Relaxed structures from a DFT study of C on O's site in Ga2O3 (C2/m); at a 3-fold site of O

They can include metastable forms, forms that only their symmetry keeps from distorting, and reference structures, such as a clean host or a free molecule. Many lattices were held, and may come from another functional. Learned potentials proposed many of the starting structures, and made any amorphous part.

A supercell with the defect (1 C, 32 Ga and 47 O atoms), relaxed in r2SCAN:
80
Lattice="-7.5171 -1.5199 5.6388 -6.1283 7.5996 -0.0022 -4.7395 -7.5996 -5.6432" pbc="T T T"
O -8.808 -3.021 -5.278
Ga -6.915 -6.057 -4.578
Ga -6.937 -3.025 -4.588
O -5.01 -6.07 -4.31
O -11.148 -1.51 -4.268
Ga -10.168 -3.042 -3.996
Ga -10.153 0.008 -3.991
O -7.276 -7.592 -3.444
O -7.275 -4.537 -3.425
O -7.252 -1.475 -3.397
O -9.704 -6.087 -2.261
O -9.706 -3.056 -2.225
O -3.68 -1.469 -2.182
O -9.701 0.004 -2.213
O -9.736 3.074 -2.231
Ga -12.955 -3.055 -1.667
Ga -12.96 -0.002 -1.673
Ga -6.828 -4.554 -1.648
Ga -6.893 -1.556 -1.612
Ga -6.879 1.57 -1.615
O -11.959 -4.572 -1.383
O -11.976 -1.525 -1.363
O -11.97 1.519 -1.379
O -5.814 3.039 -1.363
O -5.845 -3.027 -1.338
Ga -10.038 -7.603 -1.094
Ga -10.051 -4.579 -1.078
Ga -10.079 -1.538 -1.07
Ga -10.076 1.544 -1.071
Ga -3.922 -3.028 -1.034
Ga -3.842 0.005 -0.959
O -6.027 0.004 -0.782
O -8.176 -4.593 -0.359
O -14.288 -3.029 -0.352
O -8.262 -1.646 -0.403
O -14.292 -0.004 -0.36
O -1.982 0.007 -0.351
O -8.256 1.645 -0.416
O -8.153 4.572 -0.373
O -10.215 -6.108 0.334
O -10.253 -3.08 0.349
O -16.339 -1.514 0.334
O -10.215 -0.003 0.347
O -10.248 3.068 0.35
O -4.021 -1.548 0.353
O -4.015 1.568 0.353
C -6.393 -0.003 0.797
Ga -8.359 -3.061 1.04
Ga -14.456 -1.513 1.023
Ga -8.351 -0.01 1.045
Ga -14.46 1.511 1.044
Ga -8.348 3.044 1.036
Ga -8.307 6.07 1.058
O -12.559 -4.545 1.362
O -6.457 -3.082 1.405
O -12.564 -1.508 1.404
O -12.553 1.51 1.379
O -6.439 3.067 1.365
Ga -11.555 -6.059 1.633
Ga -5.47 -1.51 1.591
Ga -5.466 1.497 1.593
Ga -11.564 -3.03 1.659
Ga -11.543 -0.001 1.659
Ga -11.556 3.033 1.671
O -8.728 -4.583 2.211
O -8.754 -1.548 2.206
O -14.777 -0.029 2.241
O -8.751 1.525 2.197
O -8.69 4.557 2.209
O -11.061 3.027 3.442
O -11.094 6.074 3.383
O -11.17 -0.04 3.458
Ga -8.199 -1.536 3.953
Ga -8.221 1.521 3.952
Ga -14.336 3.036 3.972
O -7.196 -0.003 4.135
O -13.335 4.549 4.262
Ga -11.416 1.52 4.608
Ga -11.428 4.565 4.568
O -9.523 1.532 5.28

A supercell with the defect (1 C, 32 Ga and 47 O atoms), relaxed in HSE06:
80
Lattice="-7.5171 -1.5199 5.6388 -6.1283 7.5996 -0.0022 -4.7395 -7.5996 -5.6432" pbc="T T T"
O -8.804 -3.022 -5.267
Ga -6.914 -6.058 -4.573
Ga -6.936 -3.027 -4.586
O -5.007 -6.071 -4.306
O -11.143 -1.511 -4.274
Ga -10.172 -3.042 -3.998
Ga -10.159 0.007 -3.993
O -7.252 -7.592 -3.44
O -7.255 -4.538 -3.422
O -7.227 -1.475 -3.392
O -9.737 -6.09 -2.267
O -9.733 -3.058 -2.227
O -3.709 -1.466 -2.184
O -9.721 0.004 -2.214
O -9.759 3.077 -2.234
Ga -12.947 -3.053 -1.664
Ga -12.953 -0.002 -1.668
Ga -6.822 -4.557 -1.645
Ga -6.894 -1.564 -1.608
Ga -6.88 1.577 -1.612
O -11.965 -4.57 -1.375
O -11.977 -1.524 -1.363
O -11.971 1.518 -1.373
O -5.82 3.04 -1.358
O -5.851 -3.03 -1.333
Ga -10.041 -7.602 -1.096
Ga -10.055 -4.579 -1.081
Ga -10.08 -1.539 -1.07
Ga -10.075 1.546 -1.074
Ga -3.925 -3.027 -1.034
Ga -3.831 0.004 -0.961
O -6.046 0.003 -0.771
O -8.18 -4.598 -0.371
O -14.291 -3.028 -0.364
O -8.267 -1.658 -0.416
O -14.295 -0.005 -0.372
O -1.981 0.007 -0.36
O -8.26 1.659 -0.429
O -8.156 4.576 -0.384
O -10.212 -6.108 0.345
O -16.335 -1.515 0.346
O -10.251 -3.082 0.365
O -4.017 -1.544 0.358
O -10.206 -0.004 0.362
O -4.011 1.563 0.357
O -10.245 3.071 0.361
C -6.394 -0.003 0.767
Ga -8.356 -3.061 1.042
Ga -14.454 -1.514 1.027
Ga -14.456 1.512 1.044
Ga -8.343 3.044 1.036
Ga -8.347 -0.01 1.056
Ga -8.305 6.069 1.062
O -12.557 -4.547 1.358
O -6.451 -3.082 1.396
O -12.557 -1.509 1.385
O -12.546 1.509 1.372
O -6.433 3.069 1.357
Ga -11.56 -6.06 1.631
Ga -5.48 -1.507 1.582
Ga -5.476 1.496 1.583
Ga -11.575 -3.031 1.657
Ga -11.549 -0.003 1.656
Ga -11.562 3.034 1.668
O -8.699 -4.584 2.214
O -8.723 -1.548 2.213
O -14.75 -0.03 2.244
O -8.721 1.527 2.203
O -8.664 4.557 2.211
O -11.086 3.025 3.44
O -11.125 6.078 3.378
O -11.195 -0.043 3.455
Ga -8.188 -1.535 3.96
Ga -8.215 1.523 3.959
Ga -14.329 3.038 3.976
O -7.205 -0.001 4.158
O -13.336 4.549 4.268
Ga -11.419 1.518 4.607
Ga -11.428 4.566 4.563
O -9.528 1.531 5.271

A supercell with the defect (1 C, 32 Ga and 47 O atoms), relaxed in PBEsol:
80
Lattice="-7.5171 -1.5199 5.6388 -6.1283 7.5996 -0.0022 -4.7395 -7.5996 -5.6432" pbc="T T T"
O -8.808 -3.022 -5.278
Ga -6.915 -6.058 -4.572
Ga -6.936 -3.027 -4.588
O -5.006 -6.071 -4.312
O -11.146 -1.511 -4.266
Ga -10.168 -3.044 -3.995
Ga -10.153 0.008 -3.99
O -7.28 -7.592 -3.442
O -7.281 -4.537 -3.424
O -7.255 -1.475 -3.398
O -9.704 -6.088 -2.265
O -9.701 -3.056 -2.225
O -3.68 -1.468 -2.182
O -9.693 0.004 -2.213
O -9.73 3.074 -2.231
Ga -12.952 -3.054 -1.668
Ga -12.958 -0.002 -1.673
Ga -6.827 -4.555 -1.648
Ga -6.9 -1.563 -1.616
Ga -6.885 1.576 -1.619
O -11.962 -4.571 -1.382
O -11.977 -1.525 -1.36
O -11.969 1.518 -1.379
O -5.816 3.039 -1.364
O -5.847 -3.028 -1.337
Ga -10.039 -7.602 -1.098
Ga -10.052 -4.579 -1.083
Ga -10.079 -1.538 -1.07
Ga -10.075 1.543 -1.073
Ga -3.923 -3.028 -1.036
Ga -3.834 0.005 -0.96
O -6.04 0.003 -0.763
O -8.176 -4.595 -0.359
O -14.288 -3.028 -0.354
O -8.262 -1.651 -0.403
O -14.291 -0.004 -0.361
O -8.255 1.651 -0.416
O -8.152 4.574 -0.372
O -1.978 0.008 -0.348
O -10.214 -6.108 0.333
O -16.339 -1.514 0.333
O -10.208 -0.003 0.349
O -10.247 3.068 0.349
O -10.253 -3.08 0.35
O -4.022 -1.547 0.353
O -4.016 1.566 0.354
C -6.392 -0.003 0.768
Ga -8.358 -3.062 1.045
Ga -14.455 -1.513 1.024
Ga -14.457 1.512 1.045
Ga -8.346 3.045 1.039
Ga -8.342 -0.01 1.055
Ga -8.307 6.069 1.062
O -12.557 -4.546 1.363
O -6.456 -3.081 1.408
O -12.562 -1.507 1.406
O -12.548 1.509 1.378
O -6.438 3.067 1.366
Ga -11.554 -6.059 1.634
Ga -5.481 -1.503 1.59
Ga -5.476 1.49 1.592
Ga -11.566 -3.029 1.659
Ga -11.54 -0.001 1.658
Ga -11.557 3.034 1.672
O -8.733 -4.585 2.213
O -8.761 -1.549 2.209
O -14.781 -0.03 2.239
O -8.758 1.527 2.199
O -8.695 4.557 2.21
O -11.056 3.026 3.442
O -11.094 6.077 3.379
O -11.168 -0.04 3.458
Ga -8.197 -1.536 3.953
Ga -8.222 1.523 3.952
Ga -14.335 3.036 3.972
O -7.198 -0.002 4.128
O -13.336 4.549 4.264
Ga -11.417 1.519 4.607
Ga -11.428 4.566 4.561
O -9.523 1.531 5.282

A supercell with the defect (1 C, 32 Ga and 47 O atoms), relaxed in RPBE:
80
Lattice="-7.5171 -1.5199 5.6388 -6.1283 7.5996 -0.0022 -4.7395 -7.5996 -5.6432" pbc="T T T"
O -8.819 -3.02 -5.293
Ga -6.923 -6.058 -4.564
Ga -6.944 -3.025 -4.58
O -5.01 -6.071 -4.313
O -11.155 -1.513 -4.246
Ga -10.162 -3.047 -3.994
Ga -10.147 0.007 -3.989
O -7.327 -7.593 -3.437
O -7.327 -4.535 -3.419
O -7.309 -1.474 -3.395
O -9.645 -6.087 -2.269
O -9.65 -3.056 -2.233
O -3.622 -1.471 -2.186
O -9.649 0.003 -2.22
O -9.682 3.07 -2.238
Ga -6.833 -4.55 -1.65
Ga -12.959 -3.058 -1.67
Ga -12.966 -0.003 -1.676
Ga -6.903 -1.556 -1.621
Ga -6.888 1.572 -1.623
O -11.954 -4.576 -1.397
O -5.838 -3.022 -1.351
O -11.976 -1.526 -1.359
O -11.965 1.52 -1.399
O -5.807 3.037 -1.381
Ga -10.029 -7.603 -1.105
Ga -10.042 -4.58 -1.092
Ga -10.073 -1.538 -1.08
Ga -10.07 1.54 -1.08
Ga -3.91 -3.03 -1.045
Ga -3.837 0.006 -0.965
O -6.025 0.004 -0.769
O -8.255 -1.644 -0.39
O -8.248 1.64 -0.402
O -8.14 4.57 -0.358
O -8.166 -4.592 -0.345
O -14.277 -3.028 -0.34
O -14.28 -0.003 -0.346
O -1.969 0.01 -0.337
O -10.225 -6.11 0.318
O -10.267 -3.08 0.333
O -4.03 -1.551 0.346
O -16.351 -1.512 0.317
O -10.224 -0.004 0.332
O -4.024 1.572 0.348
O -10.26 3.067 0.335
C -6.391 -0.003 0.789
Ga -14.464 -1.512 1.03
Ga -8.356 3.043 1.048
Ga -8.369 -3.061 1.053
Ga -8.344 -0.011 1.054
Ga -14.467 1.513 1.055
Ga -8.315 6.068 1.069
O -12.564 -4.543 1.38
O -6.466 -3.079 1.429
O -12.557 1.511 1.39
O -6.446 3.063 1.383
O -12.578 -1.505 1.459
Ga -11.549 -6.057 1.635
Ga -5.474 -1.502 1.598
Ga -5.468 1.487 1.601
Ga -11.557 -3.027 1.663
Ga -11.531 0.002 1.662
Ga -11.552 3.036 1.674
O -8.787 -4.583 2.22
O -8.814 -1.548 2.21
O -14.835 -0.028 2.244
O -8.811 1.522 2.2
O -8.742 4.555 2.217
O -11.007 3.029 3.435
O -11.037 6.076 3.375
O -11.114 -0.036 3.454
Ga -8.209 -1.535 3.945
Ga -8.229 1.519 3.943
Ga -14.339 3.036 3.969
O -7.182 -0.004 4.073
O -13.332 4.552 4.255
Ga -11.405 1.522 4.6
Ga -11.419 4.568 4.553
O -9.508 1.532 5.294
